Relaxed point defects in Ba2CaSeO6 (Fm-3m)

Each is one defect in a periodic cell, named by the atoms that it adds and removes. Nearby atoms may have rearranged, and its site needn't be the most stable one. Unless it was free, the lattice is the bulk crystal's, which may come from another functional.

One O vacancy (Ba12Ca6O35Se6, charge +1, atomic moments summing to 0.8 μB), relaxed in r2SCAN:
59
Lattice="8.2033 4.1017 -4.1017 4.1017 -8.2033 -4.1017 -4.1017 -4.1017 -8.2033" pbc="T T T"
Ba 6.153 -6.143 -14.34
O 2.279 -8.192 -12.316
Se 4.091 -8.217 -12.316
O 5.909 -8.249 -12.314
O 4.116 -6.402 -12.315
O 8.209 -5.909 -12.298
Ca 4.099 -4.125 -12.304
O 6.378 -4.109 -12.299
Se 8.186 -4.089 -12.299
O 4.173 -1.85 -12.306
O 4.094 -8.218 -10.501
O -0.058 -4.096 -10.459
O 8.207 -4.088 -10.485
O 4.173 -0.001 -10.456
Ba 2.051 -6.158 -10.269
Ba 6.153 -6.164 -10.264
Ba 2.037 -10.186 -10.192
Ba 2.059 -2.061 -10.246
Ba 6.146 -2.113 -10.194
O -0.014 -8.189 -10.017
O 4.103 -4.104 -10.017
O 1.806 -8.169 -8.206
Ca 4.106 -8.194 -8.223
O -0.055 -6.358 -8.201
O 8.207 -6.379 -8.193
O 4.103 -5.913 -8.207
Ca 0.113 -4.102 -8.206
O 2.29 -4.103 -8.205
Se 4.11 -4.102 -8.206
O 5.931 -4.103 -8.206
Ca 8.206 -4.102 -8.206
O 10.514 -4.101 -8.206
Se 12.262 -4.103 -8.205
O 4.103 -2.292 -8.204
O -0.058 -1.849 -8.212
O 8.207 -1.822 -8.219
Ca 4.099 -0.004 -8.183
O 6.379 -0.008 -8.197
Se 8.187 -0.008 -8.219
O 4.103 -4.101 -6.395
O 8.209 -0.01 -6.398
Ba 2.059 -6.144 -6.164
Ba 6.151 -6.091 -6.217
Ba 2.051 -2.039 -6.15
Ba 6.153 2.033 -6.165
Ba 6.153 -2.044 -6.143
O 4.173 -8.204 -5.954
O -0.054 -4.106 -5.95
O 8.206 -4.115 -5.928
O 4.116 0.008 -5.906
O 4.173 -6.354 -4.104
O 1.807 -4.102 -4.138
Ca 4.106 -4.085 -4.113
O -0.014 -2.29 -4.118
O 4.094 -1.807 -4.09
O 2.279 0.009 -4.116
Se 4.091 0.008 -4.091
O 5.909 0.006 -4.059
Ba 2.038 -2.115 -2.121

One Se vacancy (Ba12Ca6O36Se5, charge -6), loosely relaxed in r2SCAN:
59
Lattice="8.2033 4.1017 -4.1017 4.1017 -8.2033 -4.1017 -4.1017 -4.1017 -8.2033" pbc="T T T"
Ba 6.366 -6.35 -14.568
O 2.281 -8.162 -12.303
Se 4.102 -8.22 -12.323
O 5.923 -8.202 -12.265
O 4.109 -6.419 -12.299
O 8.203 -5.899 -12.274
Ca 4.142 -4.228 -12.346
O 6.401 -4.119 -12.297
O 4.105 -2.175 -12.315
Ba 1.837 -10.465 -10.451
O 4.096 -8.197 -10.521
O 0.022 -4.11 -10.504
O 8.178 -4.1 -10.492
Ba 2.281 -1.822 -10.481
Ba 5.967 -1.825 -10.48
Ba 6.176 -6.13 -10.262
Ba 2.028 -6.16 -10.234
O 4.106 0.007 -10.132
O 0 -8.17 -10.002
O 4.116 -4.131 -10.023
Ca 4.063 -8.243 -8.33
Se 0.001 -8.196 -8.197
O 1.804 -8.196 -8.222
O 0.028 -6.389 -8.201
O 8.183 -6.402 -8.213
O 4.087 -5.921 -8.234
O -1.91 -4.097 -8.211
Ca 0.148 -4.104 -8.203
O 2.329 -4.087 -8.22
Se 4.102 -4.102 -8.204
O 5.875 -4.117 -8.191
Ca 8.057 -4.1 -8.206
O 10.115 -4.107 -8.201
O 4.116 -2.283 -8.177
O 0.021 -1.803 -8.195
O 8.176 -1.815 -8.208
O 6.4 -0.007 -8.186
Ca 4.141 0.039 -8.08
O 4.088 -4.073 -6.386
O 8.204 -0.035 -6.407
O 4.099 -8.212 -6.278
Ba 6.174 -2.046 -6.176
Ba 2.03 -2.074 -6.148
Ba 6.365 2.26 -5.96
Ba 2.237 -6.376 -5.928
Ba 5.923 -6.375 -5.926
O 0.026 -4.103 -5.918
O 8.182 -4.093 -5.906
O 4.108 -0.007 -5.888
O 4.099 -6.029 -4.094
Se 0 -4.11 -4.111
O 1.804 -4.085 -4.112
Ca 4.063 -3.977 -4.064
O 0.001 -2.304 -4.135
O 4.095 -1.785 -4.109
O 2.281 -0.001 -4.143
Se 4.102 0.016 -4.087
O 5.924 -0.042 -4.105
Ba 1.839 -1.859 -1.842

One Se vacancy (Ba12Ca6O36Se5, charge -5, atomic moments summing to 0.9 μB), loosely relaxed in r2SCAN:
59
Lattice="8.2033 4.1017 -4.1017 4.1017 -8.2033 -4.1017 -4.1017 -4.1017 -8.2033" pbc="T T T"
Ba 6.339 -6.32 -14.545
O 2.283 -8.17 -12.304
Se 4.103 -8.221 -12.323
O 5.923 -8.204 -12.274
O 4.107 -6.418 -12.301
O 8.206 -5.903 -12.28
Ca 4.139 -4.223 -12.34
O 6.4 -4.118 -12.3
O 4.103 -2.156 -12.314
O 4.1 -8.2 -10.517
O 0.019 -4.107 -10.5
O 8.182 -4.101 -10.491
Ba 2.249 -1.857 -10.454
Ba 5.992 -1.86 -10.451
Ba 1.865 -10.436 -10.427
Ba 6.174 -6.133 -10.26
Ba 2.031 -6.157 -10.236
O 4.103 0.006 -10.162
O 0.001 -8.173 -10.004
O 4.116 -4.128 -10.022
Ca 4.066 -8.237 -8.32
Se 0.002 -8.197 -8.198
O 1.807 -8.197 -8.22
O 0.024 -6.389 -8.201
O 8.186 -6.397 -8.212
O 4.087 -5.92 -8.226
O -1.939 -4.1 -8.208
Ca 0.138 -4.104 -8.203
O 2.323 -4.087 -8.219
Se 4.102 -4.102 -8.204
O 5.881 -4.118 -8.189
Ca 8.066 -4.1 -8.207
O 10.143 -4.106 -8.203
O 4.116 -2.284 -8.183
O 0.018 -1.807 -8.197
O 8.181 -1.815 -8.209
O 6.397 -0.007 -8.189
Ca 4.138 0.033 -8.089
O 4.088 -4.077 -6.387
O 8.203 -0.031 -6.405
O 4.102 -8.21 -6.246
Ba 6.173 -2.047 -6.174
Ba 2.031 -2.07 -6.149
Ba 2.211 -6.346 -5.956
Ba 5.955 -6.347 -5.953
Ba 6.339 2.233 -5.983
O 0.023 -4.103 -5.919
O 8.185 -4.097 -5.909
O 4.104 -0.003 -5.892
O 4.101 -6.047 -4.096
Se -0.001 -4.108 -4.11
O 1.804 -4.086 -4.11
Ca 4.066 -3.981 -4.069
O -0.001 -2.301 -4.13
O 4.097 -1.786 -4.108
O 2.281 0 -4.135
Se 4.101 0.017 -4.086
O 5.921 -0.033 -4.105
Ba 1.866 -1.885 -1.866

One interstitial O atom (Ba12Ca6O37Se6, charge -2), loosely relaxed in r2SCAN:
61
Lattice="8.2033 4.1017 -4.1017 4.1017 -8.2033 -4.1017 -4.1017 -4.1017 -8.2033" pbc="T T T"
Ba 6.14 -6.191 -14.333
O 2.273 -8.219 -12.307
Se 4.069 -8.217 -12.295
O 5.889 -8.21 -12.284
O 4.081 -6.4 -12.293
O 8.189 -5.945 -12.3
Ca 4.088 -4.12 -12.335
O 6.362 -4.143 -12.284
Se 8.176 -4.135 -12.272
O 4.086 -1.841 -12.326
Se 4.087 -0.014 -12.266
O 4.056 -8.258 -10.494
O 8.198 -4.16 -10.474
O -0.027 -4.049 -10.462
O 4.087 -0.078 -10.458
Ba 2.029 -10.282 -10.248
Ba 2.049 -6.152 -10.214
Ba 6.125 -6.179 -10.21
Ba 2.044 -2.089 -10.214
Ba 6.117 -2.082 -10.209
O 4.091 -4.113 -10.139
O -0.031 -8.229 -9.961
O 4.103 -6.135 -8.462
Se 4.096 -4.115 -8.352
O 4.084 -2.124 -8.435
O 2.073 -4.13 -8.288
O 6.094 -4.104 -8.297
O 1.792 -8.252 -8.185
Ca 4.087 -8.249 -8.186
O -0.042 -6.425 -8.177
O 8.2 -6.41 -8.234
O -2.308 -4.139 -8.185
Ca -0.071 -4.121 -8.197
Ca 8.241 -4.129 -8.191
O 10.479 -4.132 -8.183
O -0.034 -1.83 -8.215
O 8.21 -1.823 -8.189
Ca 4.083 -0.001 -8.174
O 6.385 0.007 -8.167
Se 8.204 -0.01 -8.192
O 8.216 0 -6.376
Ba 1.973 -6.183 -6.199
Ba 6.192 -6.179 -6.206
Ba 1.986 -2.051 -6.193
Ba 6.198 -2.05 -6.172
Ba 6.138 2.022 -6.119
O 4.069 -4.853 -5.996
O 4.09 -3.394 -6.011
O 4.081 -8.179 -5.889
O -0.039 -4.103 -5.901
O 8.211 -4.107 -5.911
O 4.101 -0.066 -5.888
O 1.796 -4.103 -4.084
O -0.012 -2.303 -4.084
O 2.274 -0.029 -4.089
Se 4.099 -0.025 -4.068
O 5.921 0.001 -4.081
Ca 4.092 -4.109 -3.964
O 4.085 -6.445 -3.939
O 4.1 -1.789 -3.942
Ba 2.036 -2.051 -2.035

One interstitial O atom (Ba12Ca6O37Se6, charge -1, atomic moments summing to 0.9 μB), loosely relaxed in r2SCAN:
61
Lattice="8.2033 4.1017 -4.1017 4.1017 -8.2033 -4.1017 -4.1017 -4.1017 -8.2033" pbc="T T T"
Ba 6.149 -6.203 -14.33
O 2.272 -8.227 -12.308
Se 4.072 -8.225 -12.298
O 5.893 -8.22 -12.288
O 4.085 -6.409 -12.319
O 8.186 -5.956 -12.27
Ca 4.092 -4.123 -12.346
O 6.37 -4.14 -12.283
Se 8.185 -4.139 -12.268
O 4.084 -1.841 -12.298
Se 4.088 -0.024 -12.282
O 4.053 -8.216 -10.488
O 8.186 -4.141 -10.464
O 4.088 -0.032 -10.467
O -0.014 -4.009 -10.443
Ba 2.028 -10.294 -10.232
Ba 2.029 -6.177 -10.244
Ba 6.144 -6.204 -10.238
O 4.091 -4.171 -10.152
Ba 2.041 -2.081 -10.229
Ba 6.125 -2.078 -10.232
O -0.018 -8.25 -9.959
O 4.088 -6.046 -8.365
Se 4.084 -4.177 -8.382
O 4.088 -2.214 -8.398
O 2.176 -4.157 -8.275
O 6.001 -4.154 -8.277
O 1.798 -8.25 -8.17
Ca 4.081 -8.237 -8.189
O -0.026 -6.425 -8.183
O 8.202 -6.402 -8.236
O -2.301 -4.139 -8.188
Ca -0.032 -4.131 -8.192
Ca 8.208 -4.136 -8.189
O 10.475 -4.131 -8.189
O -0.033 -1.839 -8.19
O 8.201 -1.837 -8.189
Ca 4.086 -0.035 -8.168
O 6.383 -0.008 -8.18
Se 8.202 -0.017 -8.199
O 8.215 0.003 -6.386
O 4.08 -4.632 -6.282
Ba 1.995 -6.196 -6.161
Ba 6.178 -6.194 -6.16
Ba 1.943 -2.019 -6.16
Ba 6.223 -2.035 -6.163
Ba 6.131 2.019 -6.132
O 4.082 -8.223 -5.901
O -0.029 -4.126 -5.909
O 8.202 -4.132 -5.914
O 4.082 -3.235 -5.862
O 4.091 -0.08 -5.875
O 1.796 -4.127 -4.091
O -0.012 -2.304 -4.1
O 2.262 -0.002 -4.071
Se 4.091 -0.016 -4.055
O 5.917 -0.004 -4.079
O 4.087 -6.436 -4.043
Ca 4.085 -4.162 -3.961
O 4.085 -1.777 -3.89
Ba 2.041 -2.055 -2.039

One interstitial Ba atom (Ba13Ca6O36Se6, charge +2), loosely relaxed in r2SCAN:
61
Lattice="8.2033 4.1017 -4.1017 4.1017 -8.2033 -4.1017 -4.1017 -4.1017 -8.2033" pbc="T T T"
Ba 6.171 -6.108 -14.688
O 5.884 -8.369 -12.533
O 3.974 -6.424 -12.528
O 8.372 -5.881 -12.527
O 6.427 -3.967 -12.497
Se 4.038 -8.275 -12.355
Ca 4.051 -4.036 -12.327
O 4.075 -1.829 -12.26
Se 4.094 -0.032 -12.269
O 2.262 -8.259 -12.196
Ba 6.175 -6.176 -11.585
O 4.257 -8.061 -10.522
O 8.082 -4.258 -10.521
O 4.081 -0.003 -10.474
O 0.127 -4.225 -10.408
Ba 2.075 -10.275 -10.226
Ba 2.137 -6.142 -10.223
Ba 2.066 -2.096 -10.229
Ba 6.165 -2.085 -10.238
O 0.137 -8.054 -10.031
O 4.225 -4.212 -9.915
Ba 6.131 -6.13 -8.869
Se 0.08 -8.123 -8.253
O 10.475 -4.101 -8.196
O 2.255 -4.032 -8.2
Ca 8.25 -4.046 -8.159
O 4.042 -2.244 -8.206
O 8.203 -1.817 -8.195
Ca 4.184 -0.071 -8.225
O 6.381 -0.016 -8.178
Se 8.188 0.016 -8.188
Ca 4.042 -8.281 -8.116
O 1.853 -8.147 -8.115
O 0.068 -6.364 -8.089
O -2.289 -4.143 -8.138
Ca 0.016 -4.129 -8.146
Se 4.02 -4.013 -8.075
O -0.049 -1.854 -8.096
O 3.943 -5.881 -7.914
O 5.87 -3.931 -7.935
O 8.198 0.005 -6.383
O 3.969 -3.966 -6.296
Ba 2.033 -6.115 -6.106
Ba 2.023 -2.007 -6.101
Ba 6.131 -2.018 -6.124
Ba 6.115 2.043 -6.118
O 4.101 -8.226 -5.863
O 8.054 -4.255 -5.93
O -0.017 -4.096 -5.882
Ba 6.109 -6.205 -5.771
O 3.969 0.141 -5.835
O 4.1 -6.385 -4.066
O 1.807 -4.066 -4.088
Ca 4.099 -4.042 -4.067
O -0.039 -2.28 -4.083
O 4.164 -1.823 -4.125
O 5.955 -0.044 -4.121
Se 4.178 -0.065 -3.991
O 4.25 1.779 -3.853
O 2.318 -0.138 -3.84
Ba 2.052 -2.053 -2.015

One interstitial Ba atom (Ba13Ca6O36Se6, charge +1, atomic moments summing to 0.9 μB), loosely relaxed in r2SCAN:
61
Lattice="8.2033 4.1017 -4.1017 4.1017 -8.2033 -4.1017 -4.1017 -4.1017 -8.2033" pbc="T T T"
Ba 6.17 -6.111 -14.686
O 6.094 -8.475 -12.594
O 3.865 -6.209 -12.595
O 8.328 -5.895 -12.501
O 6.411 -4.004 -12.482
Se 3.986 -8.332 -12.424
Ca 4.054 -4.005 -12.329
O 4.091 -1.809 -12.262
Se 4.109 -0.019 -12.261
O 2.206 -8.289 -12.231
Ba 6.029 -6.319 -11.639
O 8.046 -4.278 -10.496
O 4.122 0.014 -10.483
O 0.153 -4.234 -10.395
O 4.278 -8.024 -10.254
Ba 2.089 -10.244 -10.207
Ba 2.176 -6.18 -10.24
Ba 2.094 -2.11 -10.234
Ba 6.159 -2.084 -10.231
O 0.12 -8.072 -10.017
O 4.217 -4.206 -9.908
Ba 6.16 -6.119 -8.941
Se 0.043 -8.164 -8.23
Ca 0.024 -4.157 -8.151
O -2.273 -4.131 -8.156
O 10.483 -4.094 -8.19
O 2.263 -4.039 -8.187
Ca 8.253 -4.045 -8.179
O 4.067 -2.254 -8.208
O 8.212 -1.808 -8.204
Ca 4.209 -0.06 -8.222
O 6.4 -0.001 -8.189
Ca 4.039 -8.266 -8.072
O 1.822 -8.169 -8.08
O 0.031 -6.393 -8.069
Se 4.032 -4.014 -8.067
O -0.08 -1.911 -8.132
O 3.973 -5.867 -7.895
O 5.881 -3.94 -7.932
O 8.21 0.036 -6.4
O 3.974 -3.953 -6.29
Ba 2.031 -6.11 -6.125
Ba 6.118 -1.995 -6.134
Ba 2.004 -1.947 -6.129
Ba 6.105 2.046 -6.118
O 8.045 -4.264 -5.986
O -0.004 -4.09 -5.89
O 4.102 -8.215 -5.845
Ba 6.095 -6.217 -5.813
O 3.978 0.134 -5.822
O 4.104 -6.373 -4.073
Se -0.005 -4.068 -4.093
O 1.815 -4.065 -4.099
Ca 4.08 -4.033 -4.069
O -0.022 -2.271 -4.09
O 4.161 -1.819 -4.112
O 5.947 -0.025 -4.125
Se 4.18 -0.059 -3.976
O 2.334 -0.112 -3.802
O 4.251 1.783 -3.837
Ba 2.065 -2.057 -2.012

One interstitial Ca atom (Ba12Ca7O36Se6, charge +2), loosely relaxed in r2SCAN:
61
Lattice="8.2033 4.1017 -4.1017 4.1017 -8.2033 -4.1017 -4.1017 -4.1017 -8.2033" pbc="T T T"
Ba 6.138 -6.16 -14.348
O 2.29 -8.268 -12.37
Ca 4.132 -4.161 -12.36
Se 4.12 -8.21 -12.311
O 5.928 -8.235 -12.323
O 4.102 -6.427 -12.303
O 8.199 -5.928 -12.319
O 6.388 -4.115 -12.319
Se 8.194 -4.12 -12.331
O 4.156 -1.854 -12.307
Se 4.043 -0.052 -12.276
O 4.103 -8.259 -10.515
O 0.266 -4.161 -10.504
O 8.197 -4.11 -10.511
O 4.18 -0.052 -10.479
Ba 2.031 -10.27 -10.274
Ba 2.065 -6.195 -10.276
Ba 6.167 -6.16 -10.262
Ba 6.187 -2.07 -10.278
Ba 2.429 -2.08 -10.237
O -0.013 -8.205 -10.031
O 4.17 -4.135 -10.037
O 8.473 -6.397 -8.357
Ca 4.073 -8.255 -8.26
O -2.338 -4.034 -8.31
O 2.28 -4.027 -8.281
Ca 8.222 -4.043 -8.295
O 0.034 -1.856 -8.261
O 1.803 -8.215 -8.228
O -0.016 -6.395 -8.222
O 3.946 -5.937 -8.232
Ca -0.006 -4.16 -8.184
Se 4.076 -4.108 -8.233
O 4.208 -2.304 -8.243
O 8.176 -1.825 -8.228
Ca 4.128 0.018 -8.188
O 6.392 0.011 -8.209
O 5.897 -4.258 -8.11
O 10.468 -4.207 -8.103
O 3.953 -4.031 -6.393
O 8.222 -0.003 -6.416
Ca 7.835 -6.214 -6.342
Ba 1.882 -6.16 -6.182
Ba 2.022 -2.076 -6.195
Ba 6.172 -2.101 -6.199
Ba 6.183 2.027 -6.206
Ba 5.266 -6.118 -6.06
O 8.255 -4.081 -5.961
O 3.931 -8.258 -5.915
O -0.033 -4.112 -5.945
O 3.998 -0.062 -5.934
O 5.959 -0.163 -4.256
Se 4.18 -0.063 -4.173
Se -0.005 -4.101 -4.117
O 1.795 -4.124 -4.147
O 0.023 -2.286 -4.141
O 3.994 -1.822 -4.107
O 3.925 -6.409 -4.007
Ca 4.029 -4.045 -4.035
O 2.381 0.235 -3.885
Ba 2.033 -2.054 -2.05

One interstitial Ca atom (Ba12Ca7O36Se6, charge +1, atomic moments summing to 0.9 μB), loosely relaxed in r2SCAN:
61
Lattice="8.2033 4.1017 -4.1017 4.1017 -8.2033 -4.1017 -4.1017 -4.1017 -8.2033" pbc="T T T"
Ba 6.127 -6.163 -14.337
O 5.91 -8.295 -12.387
O 4.122 -6.461 -12.354
Ca 4.155 -4.162 -12.354
Se 4.091 -8.256 -12.349
O 2.258 -8.234 -12.321
O 8.184 -5.926 -12.311
O 6.382 -4.112 -12.301
Se 8.185 -4.112 -12.312
O 4.141 -1.836 -12.315
Se 4.053 -0.027 -12.271
O 4.126 -8.286 -10.538
O 8.194 -4.095 -10.504
O 4.187 -0.047 -10.473
Ba 2.043 -10.264 -10.256
Ba 2.083 -6.211 -10.267
O 0.354 -4.315 -10.317
Ba 6.182 -2.068 -10.277
Ba 6.196 -6.183 -10.201
Ba 2.406 -2.061 -10.246
O -0.03 -8.202 -10.014
O 4.134 -4.141 -10.044
O 8.538 -6.208 -8.46
O -2.336 -4.028 -8.291
Ca 8.221 -4.029 -8.275
O 4.2 -2.284 -8.269
O -0.053 -1.882 -8.309
O 1.795 -8.217 -8.225
Ca 4.07 -8.221 -8.239
O -0.02 -6.401 -8.197
O 3.93 -5.905 -8.196
O 5.88 -4.225 -8.15
Se 4.063 -4.088 -8.233
O 2.281 -3.993 -8.24
O 8.18 -1.805 -8.21
Ca 4.125 0.023 -8.223
O 6.394 0.027 -8.19
Ca -0.004 -4.163 -8.141
O 10.483 -4.146 -8.081
O 3.971 -3.992 -6.39
O 8.243 0.014 -6.407
Ba 1.885 -6.158 -6.17
Ba 2.006 -2.073 -6.197
Ba 6.187 -2.126 -6.229
Ba 6.197 2.054 -6.208
Ba 5.328 -6.026 -6.008
O 8.155 -4.196 -5.983
O 4.012 -0.111 -6.015
O 3.93 -8.192 -5.889
O -0.035 -4.103 -5.918
Se 4.256 -0.154 -4.266
O 6.029 -0.216 -4.324
O 4.014 -1.895 -4.185
Se 0.001 -4.085 -4.101
O 1.801 -4.118 -4.14
O 0.036 -2.272 -4.133
O 3.952 -6.387 -3.973
Ca 4.021 -4.07 -4.013
O 2.174 0.322 -3.788
Ca 3.726 1.728 -2.409
Ba 2.068 -1.972 -2.062

One interstitial Se atom (Ba12Ca6O36Se7, charge +4), loosely relaxed in r2SCAN:
61
Lattice="8.2033 4.1017 -4.1017 4.1017 -8.2033 -4.1017 -4.1017 -4.1017 -8.2033" pbc="T T T"
Ba 6.141 -6.186 -14.371
Ca 4.062 -4.174 -12.391
Se 4.159 -8.198 -12.263
O 5.938 -8.239 -12.304
O 4.17 -6.391 -12.28
O 8.12 -5.993 -12.314
O 6.27 -4.175 -12.315
Se 8.044 -4.223 -12.335
O 3.998 -1.898 -12.344
O 2.406 -8.152 -12.222
O 4.083 0.03 -10.582
O 8.002 -4.232 -10.489
O 0.083 -4.05 -10.467
O 4.171 -8.21 -10.433
Ba 6.141 -6.213 -10.257
Ba 6.011 -2.103 -10.316
Ba 2.074 -10.21 -10.245
Ba 2.136 -6.064 -10.163
Ba 2.001 -2.027 -10.242
O 4.004 -4.076 -10.081
O -0.136 -8.319 -9.966
Se 4.112 -4.1 -8.363
O -0.212 -6.43 -8.321
O 10.548 -3.926 -8.277
O 1.701 -8.245 -8.208
Ca 4.085 -8.167 -8.169
O 8.269 -6.321 -8.198
O 4.126 -5.857 -8.155
O -2.333 -4.177 -8.214
Ca -0.033 -4.058 -8.226
O 5.872 -4.08 -8.25
O 0.025 -1.823 -8.17
O 8.07 -1.777 -8.237
Ca 4.019 -0.019 -8.194
Se 7.933 -0.004 -8.234
Ca 8.158 -4.099 -8.149
O 4.097 -2.346 -8.137
O 6.245 0.066 -8.149
O 2.354 -4.136 -8.012
O 8.332 -0.028 -6.524
Ba 1.291 -6.374 -6.383
Ba 6.408 -6.181 -6.184
Ba 6.04 2.07 -6.156
Ba 2.067 -2.014 -6.123
Ba 6.177 -2.028 -6.103
O 4.456 -4.067 -6.005
O 4.131 -8.163 -5.886
O -0.112 -4.106 -5.892
O 8.224 -4.094 -5.904
O 4.083 0.056 -5.914
Se 3.558 -5.373 -5.39
O 2.407 -4.465 -4.483
O 4.459 -5.994 -4.099
O 0.091 -2.373 -4.14
O 4.06 -1.681 -4.088
O 5.925 0.021 -4.135
Se 4.115 0.075 -4.106
Se 8.196 3.914 -4.139
O 2.295 0.094 -4.041
Ca 4.465 -3.664 -3.688
Ba 2.037 -2.021 -2.079

One interstitial Se atom (Ba12Ca6O36Se7, charge +3, atomic moments summing to 0.9 μB), loosely relaxed in r2SCAN:
61
Lattice="8.2033 4.1017 -4.1017 4.1017 -8.2033 -4.1017 -4.1017 -4.1017 -8.2033" pbc="T T T"
Ba 6.107 -6.163 -14.38
Ca 4.064 -4.164 -12.351
Se 4.17 -8.192 -12.264
O 5.955 -8.247 -12.307
O 4.189 -6.391 -12.276
O 8.13 -5.978 -12.334
O 6.279 -4.174 -12.318
Se 8.054 -4.203 -12.337
O 3.975 -1.885 -12.315
O 2.414 -8.141 -12.219
O 4.089 0.052 -10.576
O 8.012 -4.235 -10.496
O 0.081 -4.06 -10.474
O 4.182 -8.201 -10.441
Ba 6.158 -6.214 -10.266
Ba 6.033 -2.069 -10.281
Ba 2.101 -10.231 -10.219
Ba 2.008 -2.026 -10.235
Ba 2.129 -6.065 -10.149
O 3.99 -4.07 -10.062
O -0.137 -8.298 -9.98
O -0.216 -6.423 -8.334
Se 4.117 -4.103 -8.346
O 5.876 -4.101 -8.266
O 10.554 -3.904 -8.273
O 1.696 -8.206 -8.216
Ca 4.076 -8.151 -8.164
O 8.289 -6.34 -8.199
O 4.129 -5.861 -8.166
O -2.339 -4.191 -8.223
Ca -0.044 -4.059 -8.237
Ca 8.165 -4.119 -8.157
O 8.01 -1.886 -8.211
O 0.029 -1.815 -8.179
Ca 4.051 -0.007 -8.189
Se 8.003 0.012 -8.216
O 6.28 0.062 -8.159
O 4.104 -2.346 -8.121
O 2.359 -4.135 -7.993
O 8.221 0.004 -6.384
Ba 1.225 -6.323 -6.341
Ba 6.431 -6.185 -6.191
Ba 6.081 2.047 -6.19
Ba 2.022 -2.029 -6.108
Ba 6.207 -2.012 -6.136
O -0.196 -4.09 -6.008
O 4.48 -4.109 -6.04
O 4.13 -8.171 -5.883
O 8.236 -4.102 -5.902
O 4.086 0.036 -5.914
Se 3.588 -5.425 -5.43
O 2.458 -4.512 -4.524
O 4.496 -6.018 -4.134
O 0 -2.224 -4.107
O 4.036 -1.704 -4.082
O 5.921 -0.014 -4.121
Se 4.121 0.057 -4.11
Se 8.197 3.926 -4.134
O 2.303 0.102 -4.044
Ca 4.467 -3.692 -3.721
Ba 1.987 -2.037 -2.075

O in place of one Ba atom (Ba11Ca6O37Se6, charge -2), loosely relaxed in r2SCAN:
60
Lattice="8.2033 4.1017 -4.1017 4.1017 -8.2033 -4.1017 -4.1017 -4.1017 -8.2033" pbc="T T T"
Ba 6.262 -6.146 -14.317
O 8.764 -7.088 -14.18
O 2.356 -8.15 -12.357
O 4.064 -1.84 -12.368
Se 4.155 -8.19 -12.32
O 5.997 -8.177 -12.344
O 4.166 -6.359 -12.335
Ca 4.11 -4.101 -12.289
O 6.347 -3.999 -12.225
Se 8.174 -4.03 -12.225
O 8.112 -5.798 -12.038
O 4.084 -0.109 -10.623
O 4.197 -8.141 -10.534
O 0.011 -4.089 -10.464
O 8.156 -3.913 -10.408
Ba 2.022 -6.186 -10.214
Ba 6.14 -6.124 -10.223
Ba 2.043 -2.068 -10.242
Ba 6.167 -1.943 -10.23
O 4.086 -4.088 -10.001
O -0.059 -8.15 -9.926
O -2.333 -4.166 -8.39
Ca 4.001 -8.313 -8.339
O 10.479 -4.163 -8.329
O 0.089 -1.778 -8.257
O 8.208 -6.393 -8.204
O -0.031 -6.288 -8.187
O 4.09 -5.914 -8.188
O 2.27 -4.073 -8.184
Se 4.097 -4.085 -8.182
O 5.92 -4.091 -8.191
Ca 8.222 -4.092 -8.196
O 4.107 -2.26 -8.199
Se 8.262 -0.031 -8.154
Ca 4.201 0.1 -8.175
O 1.771 -8.106 -8.107
Ca -0.106 -3.995 -8.095
O 8.293 -1.851 -8.129
O 6.47 -0.105 -8.059
O 4.114 -4.081 -6.362
O 8.307 -0.023 -6.328
Ba 6.156 -6.158 -6.157
Ba 2.032 -6.119 -6.172
Ba 6.151 2.034 -6.234
O 4.07 -8.318 -6.091
Ba 2.053 -2.067 -6.126
Ba 6.182 -2.065 -6.124
O 0.066 -4.177 -5.854
O 8.266 -4.085 -5.947
O 4.11 -0.026 -5.892
O 4.03 -6.469 -4.366
Se 4.086 -8.243 -4.337
O 1.906 -4.135 -4.07
O 4.119 -1.844 -4.064
O 2.282 -0.008 -4.091
Se 4.104 -0.016 -4.082
O 5.925 -0.012 -4.083
Ca 4.228 -4.247 -3.971
O 0.083 -2.34 -4.041
Ba 2.084 -2.08 -2.07

O in place of one Ba atom (Ba11Ca6O37Se6, charge -4), loosely relaxed in r2SCAN:
60
Lattice="8.2033 4.1017 -4.1017 4.1017 -8.2033 -4.1017 -4.1017 -4.1017 -8.2033" pbc="T T T"
Ba 6.241 -6.147 -14.318
O 8.755 -7.028 -14.209
O 5.999 -8.161 -12.359
O 4.177 -6.356 -12.352
Se 4.156 -8.185 -12.319
O 2.372 -8.134 -12.328
Ca 4.099 -4.105 -12.33
O 4.059 -1.845 -12.344
O 6.343 -4.007 -12.217
Se 8.168 -4.022 -12.214
O 8.101 -5.791 -12.006
O 4.093 -0.075 -10.626
O 4.228 -8.142 -10.546
O -0.015 -4.061 -10.47
O 8.18 -3.89 -10.41
Ba 6.088 -6.106 -10.178
O 4.096 -4.083 -10.157
Ba 2.055 -2.123 -10.177
Ba 6.148 -1.995 -10.197
Ba 2.06 -6.109 -10.146
O -0.072 -8.165 -9.902
Ca 3.996 -8.368 -8.364
O -2.357 -4.171 -8.413
O 10.488 -4.175 -8.328
O 4.133 -2.063 -8.256
O 0.082 -1.76 -8.254
O 8.203 -6.396 -8.227
O -0.049 -6.295 -8.197
O 4.13 -6.172 -8.21
O 2.004 -4.054 -8.215
Se 4.134 -4.057 -8.217
O 6.09 -4.063 -8.222
Ca 8.278 -4.093 -8.195
Se 8.264 -0.044 -8.152
Ca 4.203 0.157 -8.178
O 1.759 -8.123 -8.114
Ca -0.177 -3.969 -8.081
O 8.301 -1.853 -8.105
O 6.473 -0.1 -8.044
Ba 2.094 -6.049 -6.254
O 8.31 -0.015 -6.332
Ba 6.096 -6.109 -6.227
Ba 2.126 -2.139 -6.169
Ba 6.146 2.026 -6.218
O 4.049 -8.381 -6.096
O 4.172 -4.033 -6.083
Ba 6.126 -2.125 -6.133
O 8.272 -4.084 -5.946
O 4.11 -0.041 -5.888
O 0.047 -4.201 -5.839
O 4.022 -6.49 -4.398
Se 4.078 -8.255 -4.347
O 1.902 -4.148 -4.053
O 0.092 -2.364 -4.05
O 2.286 -0.036 -4.103
Se 4.099 -0.019 -4.075
O 5.919 -0.001 -4.089
O 4.132 -1.834 -4.024
Ca 4.259 -4.272 -3.911
Ba 2.097 -2.078 -2.078
